Relaxed structures: amorphous Sn35Si30In20Mg15 oxide

A learned potential made each cell by melting and quenching, and DFT then relaxed it at 0 K.

A cell of the glass, with its volume free (In8Mg5O65Si11Sn13), relaxed in r2SCAN+rVV10:
102
Lattice="10.8273 0 0 0 10.8273 0 0 0 10.8273" pbc="T T T"
O 0.704 2.475 0.076
O 4.457 0.955 0.161
Sn 4.807 7.328 0.255
O 10.803 10.178 0.315
O 9.144 7.403 0.417
Sn 7.528 2.844 0.605
Sn 0.176 6.671 0.711
O 6.637 6.818 0.729
Si 3.128 4.724 0.751
O 4.978 9.295 1.069
O 9.304 1.973 1.155
O 8.367 4.473 1.246
O 1.608 5.13 1.188
In 6.183 0.134 1.385
O 2.445 10.032 1.413
In 10.529 3.787 1.466
Si 0.845 9.693 1.6
O 0.827 8.116 1.9
O 6.39 2.096 2.025
O 4.166 4.427 1.968
In 8.126 6.37 2.098
O 3.934 7.102 2.098
O 10.244 5.752 2.418
O 8.034 10.441 2.452
O 0.336 10.511 2.925
In 9.635 1.119 2.965
In 3.848 9.024 2.951
O 0.549 2.774 3.108
O 8.947 7.974 3.331
O 4.717 0.264 3.414
Sn 4.635 5.713 3.48
O 6.608 6.343 3.634
Mg 5.594 2.248 3.745
Si 8.331 9.423 3.693
O 8.787 2.73 3.917
Mg 10.36 6.701 4.146
O 3.111 2.192 4.276
O 2.507 10.194 4.301
Sn 1.679 3.673 4.404
Si 3.531 0.641 4.486
O 2.9 5.275 4.487
O 6.933 9.261 4.514
O 5.424 4.034 4.621
O 4.434 7.572 4.608
O 0.956 7.914 4.7
O 9.394 10.277 4.667
Sn 0.535 9.804 4.987
O 6.861 1.412 5.161
Si 8.165 2.349 5.317
O 0.416 5.185 5.256
Sn 6.657 7.46 5.39
In 2.604 7.159 5.71
O 8.797 7.267 5.908
O 4.197 0.525 5.986
Si 6.01 4.296 6.134
O 1.005 0.587 6.198
O 7.618 3.677 6.173
Mg 6.209 10.686 6.202
O 9.333 1.746 6.329
O 0.883 3.128 6.264
O 6.105 5.868 6.426
Si 0.05 1.819 6.795
O 6.041 8.769 6.811
O 2.841 9.04 6.849
Si 0.39 4.927 6.914
O 10.684 9.117 6.966
Si 9.852 7.679 7.062
O 0.246 6.593 7.218
O 5.419 3.382 7.347
Sn 2.813 0.108 7.453
O 3.481 6.638 7.483
O 9.888 4.359 7.67
O 7.057 0.636 7.973
Sn 4.518 8.301 7.996
O 1.602 4.729 8.1
In 7.282 2.749 8.171
O 2.938 1.965 8.293
O 0.179 1.837 8.388
O 9.219 7.977 8.544
O 4.413 10.362 8.613
Mg 2.304 6.477 9.016
O 8.048 5.521 9.082
O 1.714 10.413 9.147
O 9.338 10.712 9.095
Si 9.338 4.598 9.204
O 5.724 7.211 9.211
Sn 10.803 9.291 9.244
Sn 1.533 3.086 9.271
Si 7.703 10.707 9.296
In 4.579 2.382 9.49
O 8.845 3.045 9.561
Sn 7.679 7.34 9.824
O 7.152 9.297 9.785
O 0.87 7.584 9.856
O 3.444 8.287 9.872
O 6.263 3.352 9.953
O 10.522 5.001 10.239
Mg 10.138 1.269 10.31
O 3.106 3.46 10.525
O 3.578 5.849 10.494
Sn 3.42 10.2 10.475
O 7.365 0.878 10.558

A cell of the glass, with its volume free (In6Mg6O63Si11Sn13), relaxed in r2SCAN+rVV10:
99
Lattice="10.6142 0 0 0 10.6142 0 0 0 10.6142" pbc="T T T"
O 9.295 4.898 0.056
In 9.813 7.367 0.124
O 6.675 4.846 0.165
O 9.555 1.593 0.348
O 1.357 3.491 0.546
O 0.928 6.238 0.608
O 1.949 0.678 0.774
O 8.083 8.863 0.815
O 0.135 9.15 0.753
Mg 5.28 6.001 0.934
O 4.402 2.482 1.063
O 3.422 5.327 1.117
O 2.837 8.12 1.203
Sn 8.112 4.797 1.685
Mg 2.407 2.338 1.784
Sn 1.715 9.662 1.801
Si 9.036 1.689 1.894
O 7.763 2.747 1.993
O 8.642 6.728 2.059
Sn 2.128 6.441 2.191
O 8.642 0.266 2.443
Si 8.191 9.354 2.368
Sn 5.63 2.943 2.552
O 5.165 7.115 2.554
O 6.353 4.844 2.666
O 10.27 2.306 2.759
O 6.674 9.255 2.875
O 9.665 4.784 3.064
O 4.176 9.71 3.148
O 0.564 7.02 3.281
Si 5.313 8.544 3.311
Si 9.586 6.896 3.41
O 9.217 8.629 3.468
O 5.712 1.273 3.563
O 3.107 1.518 3.627
O 1.583 3.865 3.561
Si 10.596 3.607 3.71
O 1.322 9.866 3.664
O 4.386 4.022 3.811
Si 4.334 0.508 4.018
O 3.046 6.556 3.967
Sn 5.126 5.849 4.272
O 5.386 7.956 4.832
O 9.369 0.946 4.899
O 9.079 6.469 4.89
In 3 3.098 5.035
Sn 10.505 9.873 4.957
O 10.238 3.422 5.304
O 6.709 5.396 5.336
O 4.393 0.122 5.59
Si 2.67 6.809 5.564
O 7.263 10.317 5.665
Si 8.015 1.078 5.845
O 7.062 2.443 5.903
Si 7.913 6.208 5.986
O 2.432 8.324 6.003
O 3.977 5.944 6.082
O 1.143 0.289 6.185
O 1.341 6.166 6.222
O 10.083 8.665 6.443
Mg 0.029 1.79 6.511
O 4.521 3.209 6.549
In 5.897 9.135 6.542
O 7.461 7.581 6.728
O 1.785 2.967 6.754
In 0.046 4.793 6.814
In 2.905 10.169 7.002
Si 6.018 2.929 7.089
O 8.874 1.229 7.235
O 8.671 5.333 7.179
Mg 1.082 7.899 7.473
Mg 4.245 4.986 7.763
O 6.199 4.39 7.926
O 4.395 8.916 7.87
Sn 8.816 8.479 8.051
O 6.146 1.78 8.275
Si 2.296 2.463 8.253
O 3.316 1.207 8.354
O 7.076 9.602 8.433
O 10.352 7.351 8.704
O 0.841 1.869 8.83
O 0.597 4.58 8.771
O 1.91 9.228 8.827
O 3.095 6.406 8.924
O 8.583 3.086 9.009
O 3.166 3.674 8.964
Sn 8.057 1.02 9.056
Sn 7.758 5.048 9.101
O 9.469 10.136 9.105
O 7.937 7.078 9.463
Sn 3.54 8.312 9.641
Mg 0.646 10.518 9.864
In 4.794 1.337 9.957
Sn 10.357 3.22 10.026
Sn 2.147 5.068 10.108
O 5.315 7.485 10.276
Sn 6.435 9.148 10.309
O 4.539 9.942 10.469
O 6.812 0.621 10.579

A cell of the glass, with its volume free (In8Mg5O63Si11Sn12), relaxed in r2SCAN+rVV10:
99
Lattice="10.8526 0 0 0 10.8526 0 0 0 10.8526" pbc="T T T"
O 6.844 3.384 0.304
O 4.74 5.386 0.535
O 7.093 9.464 0.58
O 10.489 10.732 0.604
O 0.538 7.166 0.672
O 3.053 7.615 0.945
In 0.669 4.573 1.049
O 7.689 6.395 0.993
O 0.799 2.37 1.086
O 3 0.951 1.292
In 3.781 9.595 1.528
O 9.18 8.433 1.702
In 8.594 10.549 1.694
Si 6.848 2.762 1.804
O 7.762 1.49 1.97
O 9.791 4.636 1.957
Sn 0.994 0.649 2.099
O 5.22 7.881 2.103
Sn 3.989 6.29 2.209
Sn 7.221 7.881 2.187
Mg 0.206 8.455 2.299
O 1.785 9.673 2.286
O 5.402 2.75 2.571
O 2.09 5.356 2.555
O 7.464 3.944 2.865
O 4.925 10.701 2.863
Mg 3.938 1.553 3.12
Si 9.081 4.064 3.223
O 10.265 10.475 3.196
O 7.325 9.656 3.273
O 0.158 7.042 3.639
O 1.798 1.69 3.689
O 9.608 2.6 3.76
O 4.974 5.423 3.784
O 2.814 7.369 3.844
Si 1.566 6.298 3.859
O 7.353 7.055 4.033
Si 5.923 10.07 3.996
Sn 5.938 3.66 4.483
O 9.204 5.05 4.482
Mg 9.205 7.065 4.691
O 5.158 8.775 4.673
Si 10.068 10.29 4.836
O 3.235 0.051 4.994
O 4.444 2.435 5.006
Si 1.892 0.965 5.134
O 6.186 0.239 5.196
Si 8.944 2.087 5.186
O 1.465 5.411 5.236
Sn 5.692 6.872 5.196
O 8.942 0.49 5.291
O 7.519 2.758 5.378
O 9.785 8.835 5.403
O 0.669 10.793 5.417
In 3.12 8.804 5.581
O 6.39 5.06 5.92
In 10.476 4.713 6.024
Sn 4.752 0.91 6.348
O 10.123 2.592 6.272
O 4.049 7.062 6.322
O 2.013 1.877 6.479
O 9.284 6.444 6.673
O 6.717 7.403 6.982
O 1.601 8.1 6.987
In 2.354 6.088 7.14
Mg 10.384 8.148 7.21
O 3.977 10.098 7.244
Sn 7.587 5.492 7.499
O 5.83 1.873 7.611
Sn 0.47 1.637 7.705
O 3.457 4.538 7.827
O 0.528 5.006 7.846
O 10.349 10.803 7.959
O 8.866 4.135 8.153
Si 6.457 7.803 8.547
In 3.634 8.917 8.832
O 6.676 9.378 8.833
Si 10.313 4.349 8.901
O 6.188 4.545 8.905
O 4.998 7.365 9.096
O 0.001 2.841 9.185
O 7.584 6.775 9.218
O 10.101 8.398 9.223
O 1.676 0.811 9.286
Sn 6.084 2.552 9.4
O 2.428 6.606 9.474
Sn 3.825 4.942 9.661
Sn 0.191 10.111 9.67
O 4.198 2.789 9.987
O 6.744 0.84 10.134
O 1.893 9.05 10.063
O 10.172 5.204 10.245
Si 6.275 10.165 10.225
O 4.648 9.963 10.438
Sn 2.401 2.14 10.632
O 2.183 4.151 10.604
Mg 6.639 5.332 10.712
In 9.319 7.127 10.736
Si 1.875 7.506 10.699

A cell of the glass, with its volume free (In8Mg6O66Si11Sn13), relaxed in r2SCAN+rVV10:
104
Lattice="11.0726 0 0 0 11.0726 0 0 0 11.0726" pbc="T T T"
O 4.412 1.465 0.117
In 2.682 0.44 0.205
O 10.054 0.884 0.301
Mg 3.588 5.243 0.322
Si 1.399 3.289 0.43
O 10.119 6.074 0.448
O 3.69 9.613 0.486
O 5.148 4.019 0.606
O 7.049 6.138 0.736
Si 5.906 7.274 0.681
Si 9.709 4.59 0.856
Mg 7.24 9.887 0.877
O 10.983 3.649 0.964
O 8.528 8.447 1.319
O 7.08 2.367 1.579
Sn 6.828 4.381 1.702
Si 9.908 0.436 1.829
O 2.241 2.937 1.768
O 5.863 10.866 1.918
O 8.293 0.257 2.146
O 3.357 5.587 2.181
O 5.462 7.871 2.158
O 8.857 4.567 2.268
O 10.617 10.054 2.252
O 2.479 11.011 2.303
Sn 4.136 9.767 2.441
Si 6.837 0.987 2.458
O 10.69 1.369 2.907
Sn 9.536 8.512 3.11
O 3.019 8.211 3.226
Sn 2.55 4.156 3.333
O 5.865 5.047 3.32
O 0.018 7.173 3.328
Sn 4.451 6.683 3.517
Sn 0.973 0.084 3.588
O 6.412 1.414 3.938
In 9.965 5.442 4.015
O 3.953 3.063 4.127
O 8.502 6.98 4.091
O 0.783 4.332 4.203
O 8.217 9.597 4.178
O 4.627 10.063 4.307
Sn 1.613 7.629 4.606
O 2.973 5.951 4.706
O 0.414 9.514 4.695
O 7.685 3.712 4.792
O 1.716 1.235 4.942
Sn 5.673 3.649 4.867
O 5.541 7.356 5.075
Sn 5.445 0.367 5.414
Sn 7.36 8.246 5.357
O 9.881 4.562 5.887
Si 8.652 3.52 6.053
O 0.705 6.648 6.139
O 9.249 1.998 6.239
O 5.608 2.132 6.206
O 2.525 8.566 6.206
In 1.064 4.458 6.35
O 3.655 0.297 6.512
Si 2.234 1.165 6.493
O 6.267 9.838 6.462
O 5.43 4.662 6.552
O 9.228 8.332 6.62
In 10.959 9.785 6.717
Mg 5.252 6.493 6.88
O 2.317 2.706 6.995
Mg 4.137 9.463 6.955
O 7.136 7.14 7.166
O 1.115 0.367 7.394
O 7.968 3.899 7.511
Si 8.924 1.216 7.635
O 2.652 5.36 7.632
Sn 2.103 7.207 7.658
O 7.329 1.076 7.823
O 9.627 10.861 7.841
In 5.949 3.156 7.941
Si 8.53 7.581 7.887
O 4.2 7.675 8.027
O 0.534 8.517 8.246
O 0.381 4.101 8.302
In 6.836 10.311 8.685
Mg 2.333 3.762 8.78
In 9.566 4.315 8.823
O 4.764 10.11 8.824
O 9.575 2.057 8.917
O 9.223 6.439 8.864
O 8.254 8.634 9.129
Mg 0.192 0.895 9.317
O 4.235 3.381 9.263
O 2.286 7.914 9.794
Si 0.979 8.927 9.792
O 6.508 2.659 9.899
Sn 4.255 8.55 9.92
O 1.389 10.47 9.971
O 1.443 2.002 10.481
O 7.514 11.002 10.466
In 8.265 1.788 10.644
Si 5.019 2.787 10.575
O 2.034 4.495 10.652
Sn 9.202 7.606 10.702
O 8.7 3.958 10.802
O 6.252 8.563 10.844
O 10.863 8.599 10.784
O 4.596 6.776 10.907

A cell of the glass, with its volume free (In6Mg6O63Si11Sn13), relaxed in r2SCAN+rVV10:
99
Lattice="10.8087 0 0 0 10.8087 0 0 0 10.8087" pbc="T T T"
Si 2.451 4.005 0.03
O 4.262 7.478 0.112
Sn 2.696 9.126 0.129
Mg 6.309 10.583 0.151
O 1.973 2.481 0.308
Si 8.509 4.009 0.333
O 3.999 4.16 0.47
O 7.113 3.282 0.665
O 1.451 5.079 0.693
Sn 0.6 6.808 1.018
O 9.323 0.537 1.183
O 6.79 6.963 1.244
Si 5.304 7.66 1.325
O 3.415 10.559 1.419
O 9.249 4.682 1.549
O 5.561 9.265 1.455
O 1.595 8.403 1.747
Sn 2.437 1.436 1.904
O 4.749 2.048 1.897
O 6.939 0.522 2.016
Si 8.447 0.031 2.492
Sn 5.072 0.006 2.696
O 0.792 0.833 2.682
O 8.598 9.235 2.699
O 5.429 4.637 2.787
O 10.58 6.771 2.844
O 4.742 7.336 2.828
O 2.899 3.304 3.014
Si 4.56 3.272 3.012
In 7.188 7.944 3.447
O 2.51 5.942 3.508
O 0.135 3.484 3.636
In 9.573 5.061 3.551
O 3.526 0.764 3.736
O 9.017 0.813 3.787
In 0.753 8.396 3.793
Si 3.535 7.125 3.934
O 7.747 5.979 4.045
O 6.033 9.75 4.059
Sn 10.797 1.578 4.319
O 2.731 8.456 4.329
Sn 1.836 4.324 4.447
O 5.114 2.91 4.514
Sn 6.449 4.482 4.527
O 8.11 3.402 4.886
O 4.414 6.584 5.188
O 1.061 10.79 5.234
O 0.356 5.482 5.289
O 10.268 8.42 5.418
O 1.735 2.515 5.503
Sn 2.94 0.638 5.606
O 6.954 8.034 5.64
O 6.931 1.225 6.012
Sn 6.381 10.1 5.99
O 9.733 1.613 6.149
Si 8.171 2.238 6.076
O 3.047 4.632 6.321
Mg 10.4 10.213 6.343
O 4.359 10.296 6.31
O 5.835 4.998 6.418
Si 4.328 5.686 6.521
Sn 8.711 7.774 6.489
O 8.47 9.924 6.649
O 9.085 5.8 6.835
Si 10.711 5.488 6.864
O 3.42 1.622 7.345
O 8.199 3.033 7.525
O 0.252 4.002 7.454
Sn 2.143 3.107 7.556
O 0.701 6.562 7.755
O 4.015 6.554 7.841
O 0.541 9.795 8.036
O 6.109 9.832 7.983
Mg 9.967 2.587 8.231
In 7.066 4.68 8.198
Mg 4.474 0.267 8.374
O 0.945 1.667 8.416
O 9.008 8.077 8.452
In 8.088 10.031 8.698
O 5.47 3.637 8.844
Mg 2.339 6.245 8.802
O 6.681 6.683 8.797
Mg 0.097 8.027 8.944
In 5.162 8.068 8.878
Si 0.694 0.201 9.084
O 2.383 4.283 9.186
O 3.687 9.461 9.229
O 9.868 0.492 9.39
O 8.379 5.109 9.925
O 7.572 0.888 9.963
O 1.645 7.555 10.089
O 4.947 0.982 10.163
O 7.168 8.963 10.245
Sn 7.994 7.138 10.289
O 9.433 2.796 10.379
O 1.383 10.592 10.449
Si 9 1.229 10.605
Sn 5.369 2.841 10.611
O 9.897 7.463 10.735

A cell of the glass, with its volume free (In8Mg5O65Si11Sn13), relaxed in r2SCAN+rVV10:
102
Lattice="10.7959 0 0 0 10.7959 0 0 0 10.7959" pbc="T T T"
In 5.866 5.629 0.141
O 2.19 1.92 0.222
Sn 2.148 5.794 0.197
In 2.001 9.426 0.602
O 0.192 10.262 0.558
O 3.872 8.477 0.778
O 6.126 10.351 0.818
O 9.133 7.575 0.924
Sn 7.83 9.108 0.858
Si 7.783 3.343 1.104
O 9.367 3.03 1.335
O 7.447 4.917 1.315
O 4.083 5.803 1.29
O 1.87 4.226 1.41
O 6.463 7.368 1.358
Si 2.163 2.671 1.639
O 1.542 6.955 1.728
O 6.727 2.47 2.009
In 4.97 0.948 2.107
O 2.873 10.679 2.22
O 8.692 10.04 2.296
Sn 4.806 7.704 2.355
O 3.572 2.67 2.474
Mg 8.445 6.252 2.461
O 0.996 2.079 2.67
O 10.318 5.298 2.663
Si 0.751 6.322 3.052
Sn 10.074 3.266 3.199
In 3.725 4.667 3.23
O 5.719 9.313 3.188
Sn 1.631 0.301 3.717
O 8.725 1.519 3.688
Si 9.024 10.692 3.694
O 8.339 4.17 3.893
O 4.323 6.642 3.942
O 0.246 7.561 3.868
Sn 6.921 2.74 4.03
O 1.804 5.323 3.955
O 7.312 7.241 3.969
O 5.455 1.408 4.107
O 10.582 10.601 4.123
O 5.544 4.344 4.31
Si 6.786 8.764 4.309
O 8.007 9.782 4.666
O 2.192 9.488 4.849
O 0.011 3.263 5.095
O 2.534 1.091 5.383
Sn 5.777 6.142 5.382
O 5.716 8.364 5.538
Mg 0.97 8.034 5.554
O 7.782 2.49 5.917
Sn 1.095 4.867 5.921
O 10.159 5.87 5.884
Mg 4.8 1.46 5.962
In 8.913 4.275 6.053
O 6.548 0.304 6.343
O 2.792 3.734 6.267
Si 2.516 10.201 6.307
O 7.409 5.743 6.374
Mg 8.954 7.27 6.547
O 10.227 8.766 6.495
O 1.762 6.551 6.636
O 4.052 10.576 6.719
O 9.244 0.43 6.886
Si 7.8 1.162 6.884
O 1.021 0.102 6.996
In 1.511 2.116 7.016
O 4.454 5.974 6.961
O 5.467 3.146 7.08
O 2.248 8.88 7.244
Sn 5.708 9.494 7.232
Si 10.356 10.116 7.308
O 7.312 8.263 7.447
O 0.567 3.768 7.681
Sn 3.943 4.148 7.904
Sn 2.978 7.226 8.017
O 8.744 4.158 8.172
O 7.504 1.723 8.347
Sn 6.879 3.682 8.534
O 3.13 2.181 8.583
O 9.103 7.115 8.638
O 4.622 8.218 8.61
Si 7.517 7.399 8.816
O 10.348 9.818 8.912
O 5.796 10.631 8.868
O 2.973 5.499 9.149
O 6.79 5.985 9.128
In 10.258 3.599 9.483
O 10.527 1.574 9.576
O 5.175 4.088 9.56
O 1.743 7.682 9.937
O 6.964 8.447 9.942
O 3.154 10.543 9.931
Si 3.381 1.397 10.02
Mg 6.861 1.002 10.088
In 10.426 7.347 10.138
Si 10.113 0.125 10.151
Sn 4.962 9.463 10.185
O 0.271 5.337 10.285
O 7.494 2.942 10.383
O 8.533 10.737 10.514
O 4.793 1.576 10.789
